Relaxed point defects in HfAl3 (Pm-3m)

Each is one defect in a periodic cell, named by the atoms that it adds and removes. Nearby atoms may have rearranged, and its site needn't be the most stable one. Unless it was free, the lattice is the bulk crystal's, which may come from another functional.

One Hf vacancy (Al36Hf11), relaxed in r2SCAN:
47
Lattice="4.0617 8.1233 4.0617 4.0617 4.0617 -8.1233 -8.1233 4.0617 4.0617" pbc="T T T"
Al 2.085 4.062 -6.146
Al 4.06 6.046 -6.143
Al 2.031 2.031 -4.062
Hf 0.002 4.062 -4.064
Al 2.041 6.08 -4.07
Hf 0.004 8.116 -4.067
Hf 4.061 8.123 -4.061
Al 6.143 10.201 -4.06
Al -2.086 8.119 -2.086
Al 0.002 1.988 -1.98
Al -2.031 4.062 -2.031
Al 2.019 4.063 -2.021
Al -0.001 6.1 -2.044
Al 4.062 6.092 -2.031
Al 2.03 8.123 -2.03
Al -0.002 10.143 -2.046
Al 4.07 10.167 -2.041
Al 2.021 12.183 -2.019
Al -1.98 1.988 0.002
Hf -4.064 4.062 0.002
Hf 0.002 4.077 0.002
Al -2.044 6.1 -0.001
Al 2.046 6.104 0.002
Hf -4.067 8.116 0.004
Hf 0 8.123 0
Hf 4.067 8.13 -0.004
Al -2.046 10.143 -0.002
Al 2.044 10.146 0.001
Hf -0.002 12.17 -0.002
Al 1.98 14.259 -0.002
Al -4.062 2.031 2.031
Al -2.021 4.063 2.019
Al 2.031 4.062 2.031
Al -4.07 6.08 2.041
Al 0.002 6.104 2.046
Al -2.03 8.123 2.03
Al 0.001 10.146 2.044
Al -2.019 12.183 2.021
Al -0.002 14.259 1.98
Al -6.146 4.062 2.085
Al 2.086 8.127 2.086
Al -6.143 6.046 4.06
Al -2.031 6.092 4.062
Hf -4.061 8.123 4.061
Hf -0.004 8.13 4.067
Al -2.041 10.167 4.07
Al -4.06 10.201 6.143

One Al vacancy (Al35Hf12), relaxed in r2SCAN:
47
Lattice="4.0617 8.1233 4.0617 4.0617 4.0617 -8.1233 -8.1233 4.0617 4.0617" pbc="T T T"
Al 2.071 4.097 -6.09
Al 6.052 8.088 -6.095
Hf 0.006 4.062 -4.065
Al -2.032 6.092 -4.058
Al 2.068 6.095 -4.09
Hf 0 8.123 -4.062
Al 6.092 10.154 -4.062
Hf 4.065 8.144 -4.044
Al 4.055 6.093 -2.052
Al 0.006 2.031 -2.009
Al -2.028 4.059 -2.031
Al 2.031 4.062 -2.031
Al -4.059 6.117 -2.028
Al 0.002 6.099 -2.036
Al 2.033 8.122 -2.032
Al -2.068 8.156 -2.032
Al 0.019 10.155 -2.03
Al 4.073 10.161 -2.032
Al 2.031 12.185 -2.031
Al -1.994 2.031 0.033
Hf -0.001 4.078 -0.021
Al -6.088 6.093 0.003
Al -2.031 6.092 0
Al 2.026 6.092 -0.003
Hf -4.06 8.107 0.021
Hf -0.003 8.127 0.001
Hf 4.062 8.123 0
Al -2.068 10.154 -0.033
Al 2.034 10.156 -0.003
Hf -0.003 12.184 0.006
Al -1.994 4.029 2.032
Al -6.095 4.063 2.032
Al -4.064 6.086 2.036
Al -0.003 6.068 2.028
Al -2.034 8.126 2.031
Al 2.031 8.127 2.029
Al 0 10.154 2.031
Al -2.031 12.181 2.033
Al -6.129 6.09 4.09
Al -2.029 6.093 4.058
Hf -4.067 8.123 4.065
Hf 0.003 8.124 4.055
Al -2.034 10.152 4.064
Hf 0.003 12.181 4.061
Al -4.073 10.147 6.093
Al -0.019 10.154 6.091
Hf -4.065 12.165 8.106
